Relaxed surfaces of Pa2ZrN3 (P-3m1)

Miller indices refer to the conventional cell with roughly a = 3.4 Å, c = 17.0 Å. A slab's termination, or an adsorbate's site, needn't be the most stable one. Unless it was free, the lattice is the bulk crystal's, which may come from another functional.

A (10-14) slab (18 N, 12 Pa and 6 Zr atoms), relaxed in RPBE:
36
Lattice="3.4098 0 0 0 20.7473 0 0 0 20.5689" pbc="T T F"
N 0 13.907 7.749
N 0 17.501 7.66
N 0 3.592 7.782
Pa 1.705 15.721 7.792
N 0 0.263 7.855
Pa 1.705 5.341 7.942
N 0 7.062 7.945
N 0 10.377 7.868
Pa 1.705 12.125 7.903
Pa 1.705 19.296 7.851
Zr 1.705 1.936 8.061
Zr 1.705 8.724 8.158
Zr 0 0.241 10.236
N 1.705 15.788 10.228
Pa 0 17.542 10.196
N 1.705 19.387 10.22
N 1.705 1.834 10.253
Pa 0 3.649 10.284
N 1.705 5.464 10.316
Zr 0 7.057 10.333
N 1.705 8.659 10.349
N 1.705 12.258 10.341
Pa 0 14.023 10.284
Pa 0 10.503 10.373
Zr 1.705 19.321 12.411
Zr 1.705 5.362 12.508
N 0 0.236 12.624
Pa 1.705 1.957 12.627
N 0 7.035 12.714
Pa 1.705 8.749 12.718
Pa 1.705 15.921 12.666
N 0 17.669 12.701
N 0 3.706 12.787
Pa 1.705 12.324 12.777
N 0 14.138 12.82
N 0 10.544 12.909

A (10-14) slab with N added as an adsorbate (37 N, 24 Pa and 12 Zr atoms), relaxed in RPBE with the first 48 atoms held:
73
Lattice="6.8195 0 0 0 20.7473 0 0 0 20.5689" pbc="T T F"
N 0 17.501 6.41
N 3.41 17.501 6.41
N 0 3.592 6.532
N 3.41 3.592 6.532
N 0 13.907 6.499
N 3.41 13.907 6.499
Pa 1.705 15.721 6.542
Pa 5.115 15.721 6.542
N 0 0.263 6.605
N 3.41 0.263 6.605
N 0 10.377 6.618
N 3.41 10.377 6.618
Pa 1.705 19.296 6.601
Pa 5.115 19.296 6.601
Pa 1.705 5.341 6.692
Pa 5.115 5.341 6.692
N 0 7.062 6.695
N 3.41 7.062 6.695
Pa 1.705 12.125 6.653
Pa 5.115 12.125 6.653
Zr 1.705 1.936 6.811
Zr 5.115 1.936 6.811
Zr 1.705 8.724 6.908
Zr 5.115 8.724 6.908
Pa 0 17.542 8.946
Pa 3.41 17.542 8.946
Zr 0 0.241 8.986
Zr 3.41 0.241 8.986
N 1.705 1.834 9.003
N 5.115 1.834 9.003
Pa 0 3.649 9.034
Pa 3.41 3.649 9.034
Pa 0 14.023 9.034
Pa 3.41 14.023 9.034
N 1.705 15.788 8.978
N 5.115 15.788 8.978
N 1.705 19.387 8.97
N 5.115 19.387 8.97
N 1.705 5.464 9.066
N 5.115 5.464 9.066
Zr 0 7.057 9.083
Zr 3.41 7.057 9.083
N 1.705 8.659 9.099
N 5.115 8.659 9.099
Pa 0 10.503 9.123
Pa 3.41 10.503 9.123
N 1.705 12.258 9.091
N 5.115 12.258 9.091
Zr 1.694 19.338 11.161
Zr 5.126 19.338 11.161
Zr 1.695 5.316 11.26
Zr 5.124 5.315 11.26
N 0 0.241 11.373
N 3.41 0.244 11.376
Pa 1.705 1.949 11.381
Pa 5.115 1.949 11.381
N 3.41 10.129 11.43
N 3.41 14.467 11.357
Pa 1.674 15.988 11.407
Pa 5.145 15.988 11.407
N 3.41 17.672 11.437
N 0 3.678 11.545
N 3.41 3.676 11.546
N 0 6.94 11.493
N 3.41 7.016 11.458
Pa 1.671 8.647 11.481
Pa 5.149 8.647 11.481
N 0 17.735 11.492
N 0 14.204 11.57
N 0 10.434 11.651
Pa 1.754 12.324 11.679
Pa 5.065 12.324 11.679
N 3.41 12.321 12.964

A (10-14) slab (36 N, 24 Pa and 12 Zr atoms), relaxed in RPBE with the first 48 atoms held:
72
Lattice="6.8195 0 0 0 20.7473 0 0 0 20.5689" pbc="T T F"
N 0 17.501 6.41
N 3.41 17.501 6.41
N 0 3.592 6.532
N 3.41 3.592 6.532
N 0 13.907 6.499
N 3.41 13.907 6.499
Pa 1.705 15.721 6.542
Pa 5.115 15.721 6.542
N 0 0.263 6.605
N 3.41 0.263 6.605
N 0 10.377 6.618
N 3.41 10.377 6.618
Pa 1.705 19.296 6.601
Pa 5.115 19.296 6.601
Pa 1.705 5.341 6.692
Pa 5.115 5.341 6.692
N 0 7.062 6.695
N 3.41 7.062 6.695
Pa 1.705 12.125 6.653
Pa 5.115 12.125 6.653
Zr 1.705 1.936 6.811
Zr 5.115 1.936 6.811
Zr 1.705 8.724 6.908
Zr 5.115 8.724 6.908
Pa 0 17.542 8.946
Pa 3.41 17.542 8.946
Zr 0 0.241 8.986
Zr 3.41 0.241 8.986
N 1.705 1.834 9.003
N 5.115 1.834 9.003
Pa 0 3.649 9.034
Pa 3.41 3.649 9.034
Pa 0 14.023 9.034
Pa 3.41 14.023 9.034
N 1.705 15.788 8.978
N 5.115 15.788 8.978
N 1.705 19.387 8.97
N 5.115 19.387 8.97
N 1.705 5.464 9.066
N 5.115 5.464 9.066
Zr 0 7.057 9.083
Zr 3.41 7.057 9.083
N 1.705 8.659 9.099
N 5.115 8.659 9.099
Pa 0 10.503 9.123
Pa 3.41 10.503 9.123
N 1.705 12.258 9.091
N 5.115 12.258 9.091
Zr 1.705 19.322 11.162
Zr 5.115 19.322 11.162
Zr 1.704 5.361 11.259
Zr 5.115 5.361 11.259
N 0 0.236 11.374
N 3.41 0.236 11.374
Pa 1.705 1.956 11.378
Pa 5.115 1.956 11.378
Pa 1.705 15.92 11.417
Pa 5.115 15.92 11.417
N 0 17.669 11.448
N 3.41 17.668 11.449
N 0 3.705 11.538
N 3.41 3.706 11.536
N 0 7.034 11.464
N 3.41 7.035 11.464
Pa 1.705 8.748 11.47
Pa 5.115 8.748 11.47
Pa 1.705 12.324 11.528
Pa 5.115 12.324 11.528
N 0 14.136 11.57
N 3.41 14.136 11.57
N 0 10.541 11.66
N 3.41 10.541 11.66
